Relaxed structures from a DFT study of Fe on Ta's site at the coherent twin boundary on (112) in Ta (Im-3m)

They can include metastable forms and reference structures, such as a clean host or a free molecule. Learned potentials proposed many of the starting structures, and made any amorphous part.

A guest at one site (FeTa155, net moment 0.3 μB), relaxed in r2SCAN with the slip held:
156
Lattice="0 -9.348 0 8.5867 4.674 0 0 0 35.1495" pbc="T T T"
Ta 0.471 -6.988 0.649
Ta 0.471 -2.36 0.649
Ta 3.33 -7.068 0.698
Ta 3.33 -2.28 0.698
Ta 6.205 -2.34 0.669
Ta 6.205 2.34 0.669
Ta 2.406 -4.674 2.004
Ta 5.281 -4.674 2.001
Ta 8.208 -4.674 2.01
Fe 2.404 0 2.001
Ta 5.195 0 2
Ta 8.12 0 2.008
Ta 1.48 -7.068 3.31
Ta 1.48 -2.28 3.31
Ta 7.194 -2.334 3.342
Ta 7.194 2.334 3.342
Ta 4.339 -2.359 3.358
Ta 4.339 2.359 3.358
Ta 3.344 0 4.616
Ta 0.509 -4.674 4.671
Ta 3.358 -4.674 4.684
Ta 6.241 -4.674 4.695
Ta 0.498 0 4.717
Ta 6.22 0 4.678
Ta 2.401 -7.017 6.025
Ta 2.401 -2.331 6.025
Ta 5.262 -2.331 6.038
Ta 8.125 -2.338 6.033
Ta 5.262 2.331 6.038
Ta 8.125 2.338 6.033
Ta 1.444 -4.674 7.341
Ta 4.303 -4.674 7.342
Ta 1.454 0 7.341
Ta 4.303 0 7.331
Ta 7.171 0 7.342
Ta 7.172 -4.674 7.36
Ta 0.585 -7.011 8.746
Ta 3.447 -7.014 8.747
Ta 0.585 -2.337 8.746
Ta 3.447 -2.334 8.747
Ta 6.307 -2.334 8.754
Ta 6.307 2.334 8.754
Ta 2.018 -4.674 10.1
Ta 4.879 -4.674 10.098
Ta 7.739 -4.674 10.106
Ta 2.013 0 10.096
Ta 4.879 0 10.102
Ta 7.741 0 10.098
Ta 0.009 -7.01 11.505
Ta 2.872 -7.012 11.504
Ta 0.009 -2.338 11.505
Ta 2.872 -2.336 11.504
Ta 5.733 -2.337 11.507
Ta 5.733 2.337 11.507
Ta 0.961 -4.674 12.815
Ta 3.823 -4.674 12.813
Ta 6.685 -4.674 12.816
Ta 0.962 0 12.814
Ta 3.824 0 12.815
Ta 6.687 0 12.814
Ta 1.927 -7.011 14.17
Ta 1.927 -2.337 14.17
Ta 4.789 -2.337 14.171
Ta 7.651 -2.337 14.171
Ta 4.789 2.337 14.171
Ta 7.651 2.337 14.171
Ta 0.023 -4.674 15.523
Ta 2.885 -4.674 15.523
Ta 5.747 -4.674 15.523
Ta 0.023 0 15.523
Ta 2.885 0 15.523
Ta 5.748 0 15.524
Ta 0.978 -7.011 16.875
Ta 3.84 -7.011 16.875
Ta 0.978 -2.337 16.875
Ta 3.84 -2.337 16.875
Ta 6.702 -2.337 16.875
Ta 6.702 2.337 16.875
Ta 1.927 -4.674 18.227
Ta 4.788 -4.674 18.227
Ta 7.651 -4.674 18.227
Ta 1.926 0 18.228
Ta 4.789 0 18.227
Ta 7.651 0 18.227
Ta 0.013 -7.011 19.58
Ta 2.876 -7.011 19.58
Ta 0.013 -2.337 19.58
Ta 2.876 -2.337 19.58
Ta 5.738 -2.337 19.58
Ta 5.738 2.337 19.58
Ta 0.968 -4.674 20.931
Ta 3.83 -4.674 20.931
Ta 6.693 -4.674 20.931
Ta 0.968 0 20.931
Ta 3.83 0 20.931
Ta 6.693 0 20.931
Ta 1.927 -7.011 22.284
Ta 1.927 -2.337 22.284
Ta 4.789 -2.337 22.283
Ta 7.651 -2.337 22.283
Ta 4.789 2.337 22.283
Ta 7.651 2.337 22.283
Ta 0.031 -4.674 23.64
Ta 2.892 -4.674 23.641
Ta 5.754 -4.674 23.639
Ta 0.03 0 23.64
Ta 2.892 0 23.641
Ta 5.755 0 23.639
Ta 3.844 -7.011 24.95
Ta 3.844 -2.337 24.95
Ta 6.706 -2.337 24.948
Ta 6.706 2.337 24.948
Ta 0.982 -7.011 24.95
Ta 0.982 -2.337 24.95
Ta 1.835 -4.674 26.356
Ta 4.697 -4.674 26.355
Ta 7.558 -4.674 26.355
Ta 1.836 0 26.356
Ta 4.698 0 26.353
Ta 7.56 0 26.354
Ta 0.404 -7.013 27.706
Ta 3.266 -7.01 27.707
Ta 0.404 -2.335 27.706
Ta 3.266 -2.338 27.707
Ta 6.129 -2.338 27.702
Ta 6.129 2.338 27.702
Ta 2.412 -4.674 29.115
Ta 5.273 -4.674 29.111
Ta 8.139 -4.674 29.112
Ta 2.41 0 29.113
Ta 5.273 0 29.103
Ta 8.135 0 29.112
Ta 1.459 -7.014 30.422
Ta 1.459 -2.334 30.422
Ta 4.322 -2.338 30.421
Ta 7.186 -2.338 30.414
Ta 4.322 2.338 30.421
Ta 7.186 2.338 30.414
Ta 0.496 -4.674 31.777
Ta 3.357 -4.674 31.78
Ta 6.217 -4.674 31.778
Ta 0.498 0 31.794
Ta 3.348 0 31.776
Ta 6.214 0 31.757
Ta 2.393 -7.015 33.138
Ta 2.393 -2.333 33.138
Ta 5.254 -2.334 33.131
Ta 8.117 -2.344 33.12
Ta 5.254 2.334 33.131
Ta 8.117 2.344 33.12
Ta 4.308 0 34.441
Ta 1.444 -4.674 34.476
Ta 4.293 -4.674 34.485
Ta 7.175 -4.674 34.477
Ta 1.465 0 34.543
Ta 7.147 0 34.462

A guest at one site (FeTa155, net moment 0.8 μB), relaxed in r2SCAN with the slip held:
156
Lattice="0 -9.348 0 8.5867 4.674 0 0 0 35.1495" pbc="T T T"
Ta 0.501 -7.011 0.669
Ta 3.362 -7.011 0.666
Ta 0.501 -2.337 0.671
Ta 3.362 -2.337 0.669
Ta 6.225 -2.337 0.668
Ta 6.227 2.337 0.669
Ta 2.412 -4.675 2.024
Ta 5.275 -4.673 2.017
Ta 8.137 -4.672 2.021
Ta 2.412 0.001 2.024
Ta 5.275 -0.001 2.017
Ta 8.137 -0.002 2.021
Ta 1.445 -7.011 3.374
Ta 1.455 -2.337 3.376
Ta 4.312 -2.337 3.374
Ta 7.175 -2.337 3.382
Ta 4.314 2.337 3.358
Ta 7.18 2.337 3.371
Ta 0.489 -4.675 4.731
Ta 3.349 -4.675 4.73
Ta 6.211 -4.67 4.718
Ta 0.489 0.001 4.731
Ta 3.349 0.001 4.73
Ta 6.211 -0.004 4.718
Ta 2.394 -7.011 6.057
Ta 2.383 -2.337 6.087
Ta 5.25 -2.337 6.081
Ta 8.12 -2.337 6.103
Ta 5.232 2.337 6.065
Ta 8.118 2.337 6.082
Ta 1.401 -4.715 7.394
Ta 4.273 -4.69 7.388
Ta 7.138 -4.707 7.361
Ta 1.401 0.041 7.394
Ta 4.273 0.016 7.388
Ta 7.138 0.033 7.361
Fe 0.566 -7.011 8.71
Ta 3.327 -7.011 8.77
Ta 0.574 -2.337 8.78
Ta 3.469 -2.337 8.778
Ta 6.401 -2.337 8.758
Ta 6.261 2.337 8.78
Ta 2.007 -4.69 10.113
Ta 4.876 -4.675 10.112
Ta 7.739 -4.665 10.084
Ta 2.007 0.016 10.113
Ta 4.876 0.001 10.112
Ta 7.739 -0.009 10.084
Ta 0.051 -7.011 11.413
Ta 2.896 -7.011 11.54
Ta 0.007 -2.337 11.506
Ta 2.875 -2.337 11.504
Ta 5.757 -2.337 11.483
Ta 5.733 2.337 11.532
Ta 0.959 -4.685 12.795
Ta 3.828 -4.664 12.819
Ta 6.697 -4.662 12.808
Ta 0.959 0.011 12.795
Ta 3.828 -0.01 12.819
Ta 6.697 -0.012 12.808
Ta 7.665 -2.337 14.148
Ta 1.924 -7.011 14.166
Ta 1.933 -2.337 14.157
Ta 4.8 -2.337 14.167
Ta 4.788 2.337 14.183
Ta 7.656 2.337 14.161
Ta 0.025 -4.677 15.508
Ta 2.888 -4.672 15.517
Ta 5.752 -4.67 15.518
Ta 0.025 0.003 15.508
Ta 2.888 -0.002 15.517
Ta 5.752 -0.004 15.518
Ta 0.974 -7.011 16.862
Ta 3.839 -7.011 16.873
Ta 0.977 -2.337 16.858
Ta 3.836 -2.337 16.87
Ta 6.698 -2.337 16.868
Ta 6.702 2.337 16.86
Ta 1.924 -4.674 18.215
Ta 4.787 -4.672 18.222
Ta 7.648 -4.673 18.217
Ta 1.924 0 18.215
Ta 4.787 -0.002 18.222
Ta 7.648 -0.001 18.217
Ta 0.01 -7.011 19.567
Ta 2.873 -7.011 19.57
Ta 0.01 -2.337 19.565
Ta 2.87 -2.337 19.572
Ta 5.734 -2.337 19.572
Ta 5.736 2.337 19.569
Ta 0.963 -4.674 20.918
Ta 3.825 -4.674 20.922
Ta 6.687 -4.674 20.921
Ta 0.963 0 20.918
Ta 3.825 0 20.922
Ta 6.687 0 20.921
Ta 1.923 -7.011 22.27
Ta 1.921 -2.337 22.272
Ta 4.784 -2.337 22.274
Ta 7.648 -2.337 22.272
Ta 4.785 2.337 22.274
Ta 7.646 2.337 22.272
Ta 0.026 -4.674 23.628
Ta 2.889 -4.674 23.629
Ta 5.751 -4.674 23.63
Ta 0.026 0 23.628
Ta 2.889 0 23.629
Ta 5.751 0 23.63
Ta 0.978 -7.011 24.936
Ta 3.841 -7.011 24.938
Ta 0.978 -2.337 24.936
Ta 3.841 -2.337 24.937
Ta 6.703 -2.337 24.937
Ta 6.703 2.337 24.937
Ta 1.836 -4.674 26.342
Ta 4.699 -4.674 26.343
Ta 7.561 -4.674 26.343
Ta 1.836 0 26.342
Ta 4.699 0 26.343
Ta 7.561 0 26.343
Ta 0.411 -7.011 27.693
Ta 3.274 -7.011 27.693
Ta 0.412 -2.337 27.693
Ta 3.274 -2.337 27.693
Ta 6.136 -2.337 27.693
Ta 6.136 2.337 27.693
Ta 2.421 -4.673 29.097
Ta 5.283 -4.674 29.097
Ta 8.146 -4.674 29.097
Ta 2.421 -0.001 29.097
Ta 5.283 0 29.097
Ta 8.146 0 29.097
Ta 1.47 -7.011 30.407
Ta 1.47 -2.337 30.407
Ta 4.334 -2.337 30.406
Ta 7.196 -2.337 30.406
Ta 4.333 2.337 30.406
Ta 7.195 2.337 30.406
Ta 0.506 -4.674 31.763
Ta 3.368 -4.674 31.762
Ta 6.23 -4.674 31.762
Ta 0.506 0 31.763
Ta 3.368 0 31.762
Ta 6.23 0 31.762
Ta 2.41 -7.011 33.115
Ta 2.409 -2.337 33.116
Ta 5.271 -2.337 33.115
Ta 8.134 -2.337 33.115
Ta 5.272 2.337 33.114
Ta 8.134 2.337 33.115
Ta 1.452 -4.674 34.467
Ta 4.314 -4.673 34.464
Ta 7.176 -4.674 34.465
Ta 1.452 0 34.467
Ta 4.314 -0.001 34.464
Ta 7.176 0 34.465

A guest at one site (FeTa155, net moment 0.6 μB), relaxed in r2SCAN with the slip held:
156
Lattice="0 -9.348 0 8.5867 4.674 0 0 0 35.1495" pbc="T T T"
Ta 0.493 -7.013 0.671
Ta 3.356 -7.011 0.674
Ta 0.493 -2.335 0.671
Ta 3.356 -2.337 0.674
Ta 6.219 -2.339 0.669
Ta 6.219 2.339 0.669
Ta 2.41 -4.674 2.027
Ta 5.267 -4.674 2.029
Ta 8.131 -4.674 2.037
Ta 2.394 0 2.021
Ta 5.264 0 2.007
Ta 8.136 0 2.027
Ta 1.45 -7.013 3.377
Ta 1.45 -2.335 3.377
Ta 4.313 -2.337 3.381
Ta 7.175 -2.345 3.373
Ta 4.313 2.337 3.381
Ta 7.175 2.345 3.373
Ta 0.501 -4.674 4.721
Ta 3.355 -4.674 4.736
Ta 6.233 -4.674 4.734
Ta 3.357 0 4.682
Ta 6.197 0 4.71
Ta 0.523 0 4.771
Ta 8.105 -2.315 6.048
Ta 8.105 2.315 6.048
Ta 2.374 -7.06 6.086
Ta 2.374 -2.288 6.086
Ta 5.25 -2.337 6.078
Ta 5.25 2.337 6.078
Fe 1.456 0 7.322
Ta 1.452 -4.674 7.364
Ta 4.321 -4.674 7.369
Ta 7.272 -4.674 7.384
Ta 4.225 0 7.365
Ta 7.16 0 7.362
Ta 0.6 -7.049 8.708
Ta 0.6 -2.299 8.708
Ta 3.457 -7.008 8.78
Ta 3.457 -2.34 8.78
Ta 6.323 -2.333 8.765
Ta 6.323 2.333 8.765
Ta 1.985 0 10.013
Ta 2.009 -4.674 10.099
Ta 4.866 -4.674 10.127
Ta 7.689 -4.674 10.139
Ta 4.883 0 10.091
Ta 7.76 0 10.09
Ta 0.001 -7.014 11.481
Ta 2.856 -7.033 11.498
Ta 0.001 -2.334 11.481
Ta 2.856 -2.315 11.498
Ta 5.722 -2.334 11.507
Ta 5.722 2.334 11.507
Ta 0.951 -4.674 12.801
Ta 3.809 -4.674 12.817
Ta 6.675 -4.674 12.823
Ta 0.963 0 12.783
Ta 3.826 0 12.8
Ta 6.685 0 12.817
Ta 1.924 -7.014 14.158
Ta 1.924 -2.334 14.158
Ta 4.785 -2.333 14.169
Ta 7.651 -2.336 14.163
Ta 4.785 2.333 14.169
Ta 7.651 2.336 14.163
Ta 0.02 -4.674 15.513
Ta 2.884 -4.674 15.515
Ta 5.748 -4.674 15.519
Ta 0.025 0 15.509
Ta 2.884 0 15.514
Ta 5.745 0 15.526
Ta 0.979 -7.012 16.863
Ta 3.841 -7.012 16.868
Ta 0.979 -2.336 16.863
Ta 3.841 -2.336 16.868
Ta 6.704 -2.338 16.871
Ta 6.704 2.338 16.871
Ta 1.931 -4.674 18.214
Ta 4.793 -4.674 18.22
Ta 7.654 -4.674 18.221
Ta 1.929 0 18.217
Ta 4.792 0 18.224
Ta 7.655 0 18.22
Ta 0.017 -7.011 19.571
Ta 2.879 -7.011 19.571
Ta 0.017 -2.337 19.571
Ta 2.879 -2.337 19.571
Ta 5.742 -2.337 19.573
Ta 5.742 2.337 19.573
Ta 0.973 -4.674 20.92
Ta 3.835 -4.674 20.923
Ta 6.697 -4.674 20.924
Ta 0.972 0 20.922
Ta 3.835 0 20.924
Ta 6.698 0 20.924
Ta 1.932 -7.011 22.273
Ta 1.932 -2.337 22.273
Ta 4.794 -2.337 22.276
Ta 7.657 -2.337 22.276
Ta 4.794 2.337 22.276
Ta 7.657 2.337 22.276
Ta 0.035 -4.674 23.631
Ta 2.897 -4.674 23.63
Ta 5.759 -4.674 23.632
Ta 0.035 0 23.631
Ta 2.897 0 23.631
Ta 5.759 0 23.632
Ta 0.986 -7.011 24.94
Ta 3.848 -7.011 24.94
Ta 0.986 -2.337 24.94
Ta 3.848 -2.337 24.94
Ta 6.71 -2.337 24.941
Ta 6.71 2.337 24.941
Ta 1.84 -4.674 26.345
Ta 4.702 -4.674 26.345
Ta 7.565 -4.674 26.346
Ta 1.84 0 26.344
Ta 4.702 0 26.345
Ta 7.564 0 26.345
Ta 0.407 -7.011 27.697
Ta 3.268 -7.011 27.694
Ta 0.407 -2.337 27.697
Ta 3.268 -2.337 27.694
Ta 6.131 -2.337 27.696
Ta 6.131 2.337 27.696
Ta 2.41 -4.674 29.1
Ta 5.274 -4.674 29.101
Ta 8.136 -4.674 29.1
Ta 2.411 0 29.101
Ta 5.274 0 29.101
Ta 8.135 0 29.101
Ta 1.46 -7.01 30.411
Ta 1.46 -2.338 30.411
Ta 4.322 -2.337 30.409
Ta 7.185 -2.337 30.41
Ta 4.322 2.337 30.409
Ta 7.185 2.337 30.41
Ta 0.495 -4.674 31.768
Ta 3.357 -4.674 31.766
Ta 6.218 -4.674 31.766
Ta 0.495 0 31.764
Ta 3.357 0 31.766
Ta 6.219 0 31.767
Ta 2.396 -7.011 33.118
Ta 2.396 -2.337 33.118
Ta 5.258 -2.338 33.116
Ta 8.12 -2.338 33.118
Ta 5.258 2.338 33.116
Ta 8.12 2.338 33.118
Ta 1.445 -4.674 34.473
Ta 4.305 -4.674 34.471
Ta 7.168 -4.674 34.471
Ta 1.441 0 34.469
Ta 4.305 0 34.464
Ta 7.168 0 34.474

A guest at one site (FeTa155, net moment 0.3 μB), relaxed in r2SCAN with the slip held:
156
Lattice="0 -9.348 0 8.5867 4.674 0 0 0 35.1495" pbc="T T T"
Ta 0.501 -7.011 0.692
Ta 3.35 -7.011 0.674
Ta 0.498 -2.337 0.675
Ta 3.359 -2.337 0.677
Ta 6.22 -2.337 0.677
Ta 6.216 2.337 0.655
Ta 2.405 -4.678 2.035
Ta 5.266 -4.676 2.029
Ta 8.129 -4.667 2.018
Ta 2.405 0.004 2.035
Ta 5.266 0.002 2.029
Ta 8.129 -0.007 2.018
Ta 4.316 2.337 3.34
Ta 1.476 -7.011 3.44
Ta 1.451 -2.337 3.374
Ta 4.303 -2.337 3.383
Ta 7.183 -2.337 3.377
Ta 7.157 2.337 3.358
Ta 0.474 -4.653 4.696
Ta 3.333 -4.722 4.741
Ta 6.207 -4.673 4.715
Ta 0.474 -0.021 4.696
Ta 3.333 0.049 4.741
Ta 6.207 -0.001 4.715
Fe 2.392 -7.011 6.047
Ta 2.39 -2.337 6.058
Ta 5.263 -2.337 6.055
Ta 8.183 -2.337 6.055
Ta 5.189 2.337 6.054
Ta 8.103 2.337 6.063
Ta 1.462 -4.722 7.318
Ta 1.462 0.048 7.318
Ta 4.313 -4.664 7.369
Ta 7.172 -4.676 7.357
Ta 4.313 -0.01 7.369
Ta 7.172 0.002 7.357
Ta 3.409 -7.011 8.691
Ta 0.588 -2.337 8.739
Ta 3.445 -2.337 8.749
Ta 6.287 2.337 8.746
Ta 0.578 -7.011 8.777
Ta 6.326 -2.337 8.755
Ta 2.014 -4.681 10.085
Ta 4.874 -4.676 10.094
Ta 7.739 -4.68 10.101
Ta 2.014 0.007 10.085
Ta 4.874 0.002 10.094
Ta 7.739 0.006 10.101
Ta 0.011 -7.011 11.509
Ta 2.873 -7.011 11.484
Ta 0.01 -2.337 11.496
Ta 2.871 -2.337 11.498
Ta 5.732 -2.337 11.505
Ta 5.737 2.337 11.504
Ta 0.964 -4.673 12.809
Ta 3.823 -4.675 12.808
Ta 6.685 -4.673 12.814
Ta 0.964 -0.001 12.809
Ta 3.823 0.001 12.808
Ta 6.685 -0.001 12.814
Ta 1.93 -7.011 14.161
Ta 1.928 -2.337 14.164
Ta 4.789 -2.337 14.167
Ta 7.652 -2.337 14.17
Ta 4.789 2.337 14.166
Ta 7.651 2.337 14.166
Ta 0.023 -4.673 15.519
Ta 2.885 -4.674 15.516
Ta 5.746 -4.675 15.518
Ta 0.023 -0.001 15.519
Ta 2.885 0 15.516
Ta 5.746 0.001 15.518
Ta 0.977 -7.011 16.868
Ta 3.839 -7.011 16.868
Ta 0.978 -2.337 16.868
Ta 3.84 -2.337 16.868
Ta 6.702 -2.337 16.87
Ta 6.702 2.337 16.871
Ta 1.926 -4.674 18.221
Ta 4.788 -4.674 18.221
Ta 7.651 -4.674 18.222
Ta 1.926 0 18.221
Ta 4.788 0 18.221
Ta 7.651 0 18.222
Ta 0.012 -7.011 19.573
Ta 2.874 -7.011 19.574
Ta 0.013 -2.337 19.574
Ta 2.875 -2.337 19.573
Ta 5.736 -2.337 19.574
Ta 5.737 2.337 19.574
Ta 0.968 -4.674 20.925
Ta 3.83 -4.674 20.925
Ta 6.692 -4.674 20.925
Ta 0.968 0 20.925
Ta 3.83 0 20.925
Ta 6.692 0 20.925
Ta 1.927 -7.011 22.277
Ta 1.927 -2.337 22.276
Ta 4.789 -2.337 22.277
Ta 7.651 -2.337 22.277
Ta 4.789 2.337 22.277
Ta 7.651 2.337 22.276
Ta 0.03 -4.674 23.633
Ta 2.892 -4.674 23.633
Ta 5.755 -4.674 23.633
Ta 0.03 0 23.633
Ta 2.892 0 23.633
Ta 5.755 0 23.633
Ta 0.982 -7.011 24.942
Ta 3.844 -7.011 24.942
Ta 0.983 -2.337 24.942
Ta 3.845 -2.337 24.942
Ta 6.707 -2.337 24.942
Ta 6.707 2.337 24.942
Ta 1.838 -4.674 26.348
Ta 4.7 -4.674 26.347
Ta 7.562 -4.674 26.347
Ta 1.838 0 26.348
Ta 4.7 0 26.347
Ta 7.562 0 26.347
Ta 0.409 -7.011 27.696
Ta 3.271 -7.011 27.699
Ta 0.409 -2.337 27.699
Ta 3.271 -2.337 27.697
Ta 6.133 -2.337 27.697
Ta 6.134 2.337 27.697
Ta 2.416 -4.673 29.104
Ta 5.278 -4.675 29.101
Ta 8.141 -4.674 29.102
Ta 2.416 -0.001 29.104
Ta 5.278 0.001 29.101
Ta 8.141 0 29.102
Ta 1.465 -7.011 30.411
Ta 1.467 -2.337 30.414
Ta 4.328 -2.337 30.412
Ta 7.19 -2.337 30.411
Ta 4.328 2.337 30.412
Ta 7.191 2.337 30.411
Ta 0.499 -4.675 31.768
Ta 3.362 -4.673 31.77
Ta 6.224 -4.673 31.765
Ta 0.499 0.001 31.768
Ta 3.362 -0.001 31.77
Ta 6.224 -0.001 31.765
Ta 2.401 -7.011 33.122
Ta 2.405 -2.337 33.125
Ta 5.264 -2.337 33.12
Ta 8.127 -2.337 33.12
Ta 5.264 2.337 33.112
Ta 8.128 2.337 33.121
Ta 1.446 -4.677 34.474
Ta 4.309 -4.674 34.473
Ta 7.173 -4.673 34.466
Ta 1.446 0.003 34.474
Ta 4.309 0 34.473
Ta 7.173 -0.001 34.466

A guest at one site (FeTa155, net moment 0.1 μB), relaxed in r2SCAN with the slip held:
156
Lattice="0 -9.348 0 8.5867 4.674 0 0 0 35.1495" pbc="T T T"
Fe 0.495 -7.011 0.655
Ta 3.286 -7.011 0.651
Ta 0.495 -2.337 0.655
Ta 3.371 -2.337 0.651
Ta 6.291 -2.337 0.658
Ta 6.207 2.337 0.659
Ta 5.286 -4.677 1.99
Ta 2.431 -4.649 2.007
Ta 8.16 -4.616 1.963
Ta 8.16 -0.058 1.963
Ta 2.431 -0.025 2.007
Ta 5.286 0.003 1.99
Ta 1.434 -7.011 3.266
Ta 1.453 -2.337 3.335
Ta 4.335 -2.337 3.344
Ta 4.311 2.337 3.332
Ta 7.19 2.337 3.323
Ta 7.177 -2.337 3.366
Ta 0.502 -4.678 4.671
Ta 3.363 -4.681 4.687
Ta 6.227 -4.672 4.679
Ta 0.502 0.004 4.671
Ta 3.363 0.007 4.687
Ta 6.227 -0.002 4.679
Ta 2.392 -7.011 6.021
Ta 2.392 -2.337 6.036
Ta 8.127 -2.337 6.035
Ta 5.257 2.337 6.036
Ta 8.118 2.337 6.033
Ta 5.261 -2.337 6.053
Ta 1.442 -4.676 7.343
Ta 7.167 -4.673 7.344
Ta 1.442 0.002 7.343
Ta 7.167 -0.001 7.344
Ta 4.302 -4.675 7.352
Ta 4.302 0.001 7.352
Ta 0.583 -2.337 8.748
Ta 3.445 -2.337 8.75
Ta 0.587 -7.011 8.75
Ta 3.447 -7.011 8.751
Ta 6.31 -2.337 8.759
Ta 6.31 2.337 8.752
Ta 2.016 -4.675 10.102
Ta 4.877 -4.676 10.104
Ta 7.74 -4.674 10.101
Ta 2.016 0.001 10.102
Ta 4.877 0.002 10.104
Ta 7.74 0 10.101
Ta 0.009 -7.011 11.507
Ta 2.872 -7.011 11.507
Ta 0.009 -2.337 11.505
Ta 2.871 -2.337 11.507
Ta 5.734 -2.337 11.509
Ta 5.734 2.337 11.507
Ta 0.96 -4.674 12.816
Ta 3.822 -4.674 12.817
Ta 6.685 -4.674 12.817
Ta 0.96 0 12.816
Ta 3.822 0 12.817
Ta 6.685 0 12.817
Ta 1.926 -7.011 14.173
Ta 1.926 -2.337 14.173
Ta 4.788 -2.337 14.174
Ta 7.651 -2.337 14.173
Ta 4.788 2.337 14.174
Ta 7.651 2.337 14.173
Ta 0.022 -4.674 15.526
Ta 2.884 -4.674 15.526
Ta 5.746 -4.674 15.526
Ta 0.022 0 15.526
Ta 2.884 0 15.526
Ta 5.746 0 15.526
Ta 0.977 -7.011 16.877
Ta 3.839 -7.011 16.877
Ta 0.977 -2.337 16.877
Ta 3.839 -2.337 16.877
Ta 6.701 -2.337 16.877
Ta 6.701 2.337 16.876
Ta 1.927 -4.674 18.229
Ta 4.789 -4.674 18.229
Ta 7.651 -4.674 18.229
Ta 1.927 0 18.229
Ta 4.789 0 18.229
Ta 7.651 0 18.229
Ta 0.014 -7.011 19.582
Ta 2.876 -7.011 19.582
Ta 0.014 -2.337 19.582
Ta 2.876 -2.337 19.582
Ta 5.738 -2.337 19.582
Ta 5.738 2.337 19.582
Ta 0.969 -4.674 20.933
Ta 3.831 -4.674 20.933
Ta 6.694 -4.674 20.933
Ta 0.969 0 20.933
Ta 3.831 0 20.933
Ta 6.694 0 20.933
Ta 1.927 -7.011 22.286
Ta 1.927 -2.337 22.286
Ta 4.79 -2.337 22.285
Ta 7.652 -2.337 22.286
Ta 4.79 2.337 22.285
Ta 7.652 2.337 22.286
Ta 0.031 -4.674 23.642
Ta 2.893 -4.674 23.642
Ta 5.756 -4.674 23.642
Ta 0.031 0 23.642
Ta 2.893 0 23.642
Ta 5.756 0 23.642
Ta 3.844 -7.011 24.95
Ta 0.982 -7.011 24.952
Ta 0.981 -2.337 24.954
Ta 3.844 -2.337 24.951
Ta 6.706 -2.337 24.952
Ta 6.707 2.337 24.951
Ta 1.838 -4.674 26.357
Ta 4.7 -4.672 26.354
Ta 7.562 -4.673 26.357
Ta 1.838 0 26.357
Ta 4.7 -0.002 26.354
Ta 7.562 -0.001 26.357
Ta 0.404 -7.011 27.709
Ta 3.267 -7.011 27.7
Ta 0.407 -2.337 27.711
Ta 3.268 -2.337 27.707
Ta 6.131 -2.337 27.708
Ta 6.132 2.337 27.709
Ta 2.41 -4.675 29.115
Ta 5.275 -4.673 29.107
Ta 8.135 -4.672 29.115
Ta 2.41 0.001 29.115
Ta 5.275 -0.001 29.107
Ta 8.135 -0.002 29.115
Ta 1.45 -7.011 30.424
Ta 1.46 -2.337 30.426
Ta 4.32 -2.337 30.422
Ta 7.186 -2.337 30.438
Ta 4.317 2.337 30.406
Ta 7.186 2.337 30.423
Ta 0.489 -4.678 31.788
Ta 3.35 -4.676 31.78
Ta 6.214 -4.667 31.772
Ta 0.489 0.004 31.788
Ta 3.35 0.002 31.78
Ta 6.214 -0.007 31.772
Ta 2.401 -7.011 33.093
Ta 2.387 -2.337 33.136
Ta 5.267 -2.337 33.127
Ta 5.242 2.337 33.114
Ta 8.125 2.337 33.124
Ta 8.144 -2.337 33.193
Ta 1.417 -4.732 34.496
Ta 4.292 -4.671 34.468
Ta 7.146 -4.699 34.452
Ta 4.292 -0.003 34.468
Ta 7.146 0.025 34.452
Ta 1.417 0.058 34.496
